Relaxed structures from a DFT study of SiH2N(CH3)2 adsorbed on Si-terminated NbSi2(10-12)

They can include metastable forms and reference structures, such as a clean host or a free molecule. Learned potentials proposed many of the starting structures, and made any amorphous part.

A slab (C2H8NNb27Si61), relaxed in rev-vdW-DF2 with the first 45 atoms held:
99
Lattice="14.3393 0 0 -4.658 10.7008 0 0 0 25" pbc="T T F"
Si 10.837 1.617 6
Si 6.56 2.243 6.037
Si -0.275 5.184 6
Si 9.787 5.81 6.037
Si 2.952 8.751 6
Si -1.325 9.377 6.037
Si 13.782 0.504 6.487
Si 2.67 4.071 6.487
Si 5.897 7.638 6.487
Nb 8.364 0.541 6.881
Si 4.105 1.081 6.863
Nb 11.592 4.108 6.881
Si 7.332 4.648 6.863
Nb 0.479 7.674 6.881
Si 10.559 8.215 6.863
Nb 0.284 2.986 7.313
Nb 3.511 6.553 7.313
Nb 6.738 10.12 7.313
Nb 1.702 0.082 7.744
Nb 4.929 3.648 7.744
Nb 8.156 7.215 7.744
Si 9.119 3.031 7.763
Si -1.993 6.598 7.763
Si 1.234 10.165 7.763
Si 12.238 1.901 8.138
Si 1.126 5.468 8.138
Si 4.353 9.035 8.138
Si 6.803 2.023 8.588
Si 2.526 2.649 8.626
Si 10.03 5.59 8.588
Si 5.753 6.216 8.626
Si -1.082 9.157 8.588
Si 8.981 9.783 8.626
Si 9.748 0.911 9.076
Si -1.364 4.478 9.076
Si 1.863 8.045 9.076
Nb 4.331 0.947 9.47
Si 0.071 1.487 9.451
Nb 7.558 4.514 9.47
Si 3.298 5.054 9.451
Nb 10.785 8.081 9.47
Si 6.525 8.621 9.451
Nb 10.589 3.393 9.901
Nb -0.523 6.96 9.901
Nb 2.704 10.526 9.901
Nb 12.004 0.491 10.306
Si 5.086 3.44 10.346
Nb 0.886 4.054 10.293
Si 8.321 6.993 10.323
Nb 4.125 7.633 10.311
Si -2.808 10.553 10.313
Si 8.221 2.293 10.709
Si 11.454 5.864 10.706
Si 0.344 9.424 10.702
Si 12.832 3.058 11.179
Si 5.954 6 11.202
Si 1.731 6.622 11.175
Si 4.94 10.204 11.175
Si 2.688 2.423 11.258
Si 9.181 9.562 11.266
Si 5.733 1.301 11.697
Si 8.96 4.853 11.694
Si -2.171 8.44 11.704
Nb 0.303 1.368 12.038
Nb 6.752 8.534 12.032
Nb 3.547 4.941 12.111
Si 10.467 1.888 12.216
Si -0.665 5.477 12.198
Si 2.571 9.032 12.222
Nb 3.356 0.165 12.382
Nb 9.835 7.33 12.406
Nb 6.567 3.798 12.467
Si 12.265 0.23 12.947
Nb 7.959 0.888 12.869
Si 1.078 3.81 12.898
Nb 11.194 4.45 12.869
Si 4.365 7.427 12.92
Nb 0.083 8.007 12.863
Si 7.512 6.289 13.083
Si 4.17 2.518 13.243
Si -3.655 9.758 13.206
Si 12.803 2.593 13.578
Si 8.939 3.279 13.602
Si 1.709 6.171 13.589
Si -2.184 6.858 13.614
Si 4.942 9.776 13.584
Si 1.019 10.411 13.597
H 6.284 4.185 14.347
Si 4.747 4.714 14.373
N 4.213 3.046 15.138
H 2.169 3.634 15.264
H 6.169 2.288 15.504
H 4.915 5.595 15.584
C 2.903 3.047 15.831
H 2.531 2.015 15.93
C 5.198 2.36 16.009
H 4.845 1.344 16.243
H 3.022 3.491 16.832
H 5.308 2.933 16.944

A slab (C2H8NNb27Si61), relaxed in rev-vdW-DF2 with the first 45 atoms held:
99
Lattice="14.3393 0 0 -4.658 10.7008 0 0 0 25" pbc="T T F"
Si 10.837 1.617 6
Si 6.56 2.243 6.037
Si -0.275 5.184 6
Si 9.787 5.81 6.037
Si 2.952 8.751 6
Si -1.325 9.377 6.037
Si 13.782 0.504 6.487
Si 2.67 4.071 6.487
Si 5.897 7.638 6.487
Nb 8.364 0.541 6.881
Si 4.105 1.081 6.863
Nb 11.592 4.108 6.881
Si 7.332 4.648 6.863
Nb 0.479 7.674 6.881
Si 10.559 8.215 6.863
Nb 0.284 2.986 7.313
Nb 3.511 6.553 7.313
Nb 6.738 10.12 7.313
Nb 1.702 0.082 7.744
Nb 4.929 3.648 7.744
Nb 8.156 7.215 7.744
Si 9.119 3.031 7.763
Si -1.993 6.598 7.763
Si 1.234 10.165 7.763
Si 12.238 1.901 8.138
Si 1.126 5.468 8.138
Si 4.353 9.035 8.138
Si 6.803 2.023 8.588
Si 2.526 2.649 8.626
Si 10.03 5.59 8.588
Si 5.753 6.216 8.626
Si -1.082 9.157 8.588
Si 8.981 9.783 8.626
Si 9.748 0.911 9.076
Si -1.364 4.478 9.076
Si 1.863 8.045 9.076
Nb 4.331 0.947 9.47
Si 0.071 1.487 9.451
Nb 7.558 4.514 9.47
Si 3.298 5.054 9.451
Nb 10.785 8.081 9.47
Si 6.525 8.621 9.451
Nb 10.589 3.393 9.901
Nb -0.523 6.96 9.901
Nb 2.704 10.526 9.901
Nb 12.007 0.491 10.307
Si 5.079 3.425 10.32
Nb 0.891 4.06 10.308
Si 8.315 6.994 10.323
Nb 4.122 7.642 10.323
Si -2.802 10.557 10.324
Si 8.222 2.305 10.7
Si 11.447 5.869 10.715
Si 0.333 9.437 10.711
Si 12.834 3.066 11.178
Si 5.955 5.996 11.244
Si 1.722 6.633 11.182
Si 4.974 10.234 11.157
Si 2.721 2.426 11.255
Si 9.182 9.566 11.261
Si 5.707 1.333 11.711
Si 8.94 4.903 11.696
Si -2.177 8.461 11.713
Nb 0.306 1.38 12.042
Nb 3.529 4.936 12.039
Nb 6.76 8.516 12.034
Si 10.455 1.91 12.185
Si -0.654 5.47 12.215
Si 2.566 9.02 12.227
Nb 3.36 0.204 12.409
Nb 6.585 3.775 12.39
Nb 9.812 7.339 12.409
Si 12.251 0.24 12.932
Nb 7.99 0.903 12.882
Si 1.147 3.787 12.943
Nb 11.185 4.452 12.876
Si 4.394 7.293 12.927
Nb 0.084 8.021 12.87
Si 4.199 2.63 13.209
Si 7.431 6.199 13.206
Si -3.683 9.767 13.214
Si 12.841 2.632 13.574
Si 8.902 3.3 13.614
Si 1.672 6.146 13.576
Si -2.198 6.865 13.608
Si 4.866 9.571 13.575
Si 1.031 10.441 13.603
Si 9.093 0.836 15.288
N 4.946 9.678 15.487
H 10.43 1.461 15.572
H 2.899 9.098 15.606
H 7.034 9.978 15.693
H 4.072 7.804 16
H 6.477 8.316 16.045
C 3.855 8.879 16.105
C 6.234 9.385 16.153
H 8.275 1.02 16.537
H 3.772 9.14 17.172
H 6.159 9.64 17.222

A slab (C2H8NNb27Si61), relaxed in rev-vdW-DF2 with the first 45 atoms held:
99
Lattice="14.3393 0 0 -4.658 10.7008 0 0 0 25" pbc="T T F"
Si 10.837 1.617 6
Si 6.56 2.243 6.037
Si -0.275 5.184 6
Si 9.787 5.81 6.037
Si 2.952 8.751 6
Si -1.325 9.377 6.037
Si 13.782 0.504 6.487
Si 2.67 4.071 6.487
Si 5.897 7.638 6.487
Nb 8.364 0.541 6.881
Si 4.105 1.081 6.863
Nb 11.592 4.108 6.881
Si 7.332 4.648 6.863
Nb 0.479 7.674 6.881
Si 10.559 8.215 6.863
Nb 0.284 2.986 7.313
Nb 3.511 6.553 7.313
Nb 6.738 10.12 7.313
Nb 1.702 0.082 7.744
Nb 4.929 3.648 7.744
Nb 8.156 7.215 7.744
Si 9.119 3.031 7.763
Si -1.993 6.598 7.763
Si 1.234 10.165 7.763
Si 12.238 1.901 8.138
Si 1.126 5.468 8.138
Si 4.353 9.035 8.138
Si 6.803 2.023 8.588
Si 2.526 2.649 8.626
Si 10.03 5.59 8.588
Si 5.753 6.216 8.626
Si -1.082 9.157 8.588
Si 8.981 9.783 8.626
Si 9.748 0.911 9.076
Si -1.364 4.478 9.076
Si 1.863 8.045 9.076
Nb 4.331 0.947 9.47
Si 0.071 1.487 9.451
Nb 7.558 4.514 9.47
Si 3.298 5.054 9.451
Nb 10.785 8.081 9.47
Si 6.525 8.621 9.451
Nb 10.589 3.393 9.901
Nb -0.523 6.96 9.901
Nb 2.704 10.526 9.901
Nb 12.003 0.492 10.309
Si 5.1 3.446 10.331
Nb 0.89 4.066 10.316
Si 8.319 6.991 10.325
Nb 4.118 7.63 10.307
Si -2.815 10.547 10.307
Si 8.215 2.3 10.731
Si 11.447 5.873 10.709
Si 0.336 9.429 10.703
Si 2.688 2.421 11.199
Si 12.845 3.062 11.17
Si 5.934 5.981 11.229
Si 1.717 6.635 11.178
Si 4.953 10.188 11.162
Si 9.178 9.562 11.269
Si 5.709 1.324 11.657
Si 8.943 4.871 11.728
Si -2.185 8.446 11.71
Nb 0.315 1.373 12.044
Nb 3.525 4.961 12.02
Nb 6.753 8.523 12.04
Si 10.469 1.879 12.167
Si -0.646 5.461 12.22
Si 2.601 9.018 12.225
Nb 3.34 0.201 12.356
Nb 9.814 7.328 12.415
Nb 6.597 3.758 12.472
Si 12.259 0.243 12.947
Nb 7.921 0.905 12.908
Nb 11.211 4.449 12.859
Nb 0.071 8.003 12.862
Si 1.185 3.779 12.96
Si 4.394 7.338 12.955
Si 7.425 6.261 13.14
Si 4.134 2.689 13.196
Si -3.661 9.769 13.208
Si 0.984 10.378 13.51
Si 12.836 2.609 13.57
Si 9.047 3.237 13.624
Si 1.678 6.161 13.573
Si -2.191 6.859 13.609
Si 4.913 9.747 13.565
H 6.496 3.897 14.398
Si 6.419 2.277 14.698
N 4.512 2.506 15.101
H 4.723 4.628 15.256
H 3.926 0.471 15.375
C 4.314 3.79 15.834
C 3.83 1.441 15.879
H 2.76 1.683 15.978
H 3.235 3.955 15.98
H 6.913 2.414 16.112
H 4.813 3.739 16.815
H 4.283 1.373 16.881

A slab (C2H8NNb27Si61), relaxed in rev-vdW-DF2 with the first 45 atoms held:
99
Lattice="14.3393 0 0 -4.658 10.7008 0 0 0 25" pbc="T T F"
Si 10.837 1.617 6
Si 6.56 2.243 6.037
Si -0.275 5.184 6
Si 9.787 5.81 6.037
Si 2.952 8.751 6
Si -1.325 9.377 6.037
Si 13.782 0.504 6.487
Si 2.67 4.071 6.487
Si 5.897 7.638 6.487
Nb 8.364 0.541 6.881
Si 4.105 1.081 6.863
Nb 11.592 4.108 6.881
Si 7.332 4.648 6.863
Nb 0.479 7.674 6.881
Si 10.559 8.215 6.863
Nb 0.284 2.986 7.313
Nb 3.511 6.553 7.313
Nb 6.738 10.12 7.313
Nb 1.702 0.082 7.744
Nb 4.929 3.648 7.744
Nb 8.156 7.215 7.744
Si 9.119 3.031 7.763
Si -1.993 6.598 7.763
Si 1.234 10.165 7.763
Si 12.238 1.901 8.138
Si 1.126 5.468 8.138
Si 4.353 9.035 8.138
Si 6.803 2.023 8.588
Si 2.526 2.649 8.626
Si 10.03 5.59 8.588
Si 5.753 6.216 8.626
Si -1.082 9.157 8.588
Si 8.981 9.783 8.626
Si 9.748 0.911 9.076
Si -1.364 4.478 9.076
Si 1.863 8.045 9.076
Nb 4.331 0.947 9.47
Si 0.071 1.487 9.451
Nb 7.558 4.514 9.47
Si 3.298 5.054 9.451
Nb 10.785 8.081 9.47
Si 6.525 8.621 9.451
Nb 10.589 3.393 9.901
Nb -0.523 6.96 9.901
Nb 2.704 10.526 9.901
Nb 12.003 0.496 10.305
Si 5.085 3.423 10.324
Nb 0.896 4.059 10.312
Si 8.307 6.987 10.326
Nb 4.128 7.619 10.305
Si -2.786 10.567 10.345
Si 8.225 2.304 10.698
Si 11.443 5.872 10.714
Si 0.329 9.435 10.722
Si 2.722 2.403 11.24
Si 12.831 3.068 11.182
Si 1.741 6.617 11.156
Si 9.172 9.554 11.207
Si 4.956 10.2 11.177
Si 5.961 5.993 11.255
Si 5.703 1.337 11.716
Si 8.927 4.896 11.721
Si -2.196 8.47 11.689
Nb 0.292 1.383 12.037
Nb 3.538 4.944 12.037
Nb 6.759 8.513 12.038
Si 10.472 1.902 12.218
Si -0.634 5.434 12.214
Si 2.597 9.013 12.202
Nb 6.582 3.765 12.42
Nb 9.803 7.347 12.424
Nb 3.363 0.178 12.516
Nb 7.991 0.906 12.84
Si 12.268 0.216 12.937
Nb 11.192 4.444 12.871
Si 4.39 7.373 12.945
Nb 0.065 8.018 12.865
Si 1.171 3.765 12.955
Si 4.169 2.669 13.19
Si 7.41 6.205 13.224
Si -3.804 9.792 13.201
Si 1.686 6.148 13.546
Si -2.21 6.817 13.53
Si 12.785 2.583 13.579
Si 8.925 3.287 13.605
Si 4.944 9.757 13.58
Si 1.152 10.414 13.638
H 3.081 0.041 14.462
Si -0.855 9.358 14.871
N 0.671 10.27 15.545
H 1.8 8.479 15.707
H 4.412 1.47 15.763
H -1.687 9.136 16.108
C 5.119 0.824 16.299
C 1.639 9.41 16.269
H 6.075 1.359 16.407
H 2.598 9.942 16.372
H 4.716 0.589 17.297
H 1.244 9.168 17.269

A slab (C2H8NNb27Si61), relaxed in rev-vdW-DF2 with the first 45 atoms held:
99
Lattice="14.3393 0 0 -4.658 10.7008 0 0 0 25" pbc="T T F"
Si 10.837 1.617 6
Si 6.56 2.243 6.037
Si -0.275 5.184 6
Si 9.787 5.81 6.037
Si 2.952 8.751 6
Si -1.325 9.377 6.037
Si 13.782 0.504 6.487
Si 2.67 4.071 6.487
Si 5.897 7.638 6.487
Nb 8.364 0.541 6.881
Si 4.105 1.081 6.863
Nb 11.592 4.108 6.881
Si 7.332 4.648 6.863
Nb 0.479 7.674 6.881
Si 10.559 8.215 6.863
Nb 0.284 2.986 7.313
Nb 3.511 6.553 7.313
Nb 6.738 10.12 7.313
Nb 1.702 0.082 7.744
Nb 4.929 3.648 7.744
Nb 8.156 7.215 7.744
Si 9.119 3.031 7.763
Si -1.993 6.598 7.763
Si 1.234 10.165 7.763
Si 12.238 1.901 8.138
Si 1.126 5.468 8.138
Si 4.353 9.035 8.138
Si 6.803 2.023 8.588
Si 2.526 2.649 8.626
Si 10.03 5.59 8.588
Si 5.753 6.216 8.626
Si -1.082 9.157 8.588
Si 8.981 9.783 8.626
Si 9.748 0.911 9.076
Si -1.364 4.478 9.076
Si 1.863 8.045 9.076
Nb 4.331 0.947 9.47
Si 0.071 1.487 9.451
Nb 7.558 4.514 9.47
Si 3.298 5.054 9.451
Nb 10.785 8.081 9.47
Si 6.525 8.621 9.451
Nb 10.589 3.393 9.901
Nb -0.523 6.96 9.901
Nb 2.704 10.526 9.901
Nb 12.002 0.495 10.307
Si 5.096 3.438 10.315
Nb 0.901 4.055 10.315
Si 8.309 6.993 10.321
Nb 4.121 7.619 10.297
Si -2.806 10.56 10.326
Si 8.225 2.298 10.702
Si 11.45 5.87 10.71
Si 0.336 9.44 10.715
Si 12.832 3.076 11.185
Si 1.717 6.633 11.177
Si 9.168 9.552 11.213
Si 4.954 10.202 11.179
Si 2.727 2.416 11.283
Si 5.958 5.998 11.25
Si 8.942 4.9 11.712
Si -2.183 8.454 11.712
Si 5.68 1.329 11.772
Nb 0.292 1.383 12.034
Nb 3.526 4.974 12.019
Nb 6.762 8.515 12.038
Si 10.471 1.895 12.214
Si -0.652 5.46 12.223
Si 2.607 9.01 12.185
Nb 3.329 0.169 12.438
Nb 6.606 3.771 12.394
Nb 9.81 7.335 12.406
Nb 7.973 0.885 12.846
Si 12.264 0.219 12.946
Nb 11.199 4.457 12.869
Si 4.389 7.355 12.936
Nb 0.086 8.012 12.855
Si 1.156 3.792 12.959
Si 4.244 2.785 13.228
Si 7.421 6.201 13.212
Si -3.772 9.764 13.189
Si 12.773 2.572 13.578
Si 8.934 3.277 13.584
Si 1.696 6.175 13.58
Si -2.183 6.859 13.607
Si 4.917 9.729 13.578
Si 1.055 10.371 13.654
H 2.878 0.02 14.366
Si 3.661 1.31 14.903
N 5.142 0.42 15.529
H 6.415 2.119 15.559
H -0.593 9.318 15.879
H 2.795 1.643 16.078
C 6.165 1.261 16.195
H 7.077 0.665 16.358
C 0.123 9.972 16.399
H 1.028 9.388 16.627
H 5.787 1.622 17.166
H -0.323 10.335 17.339
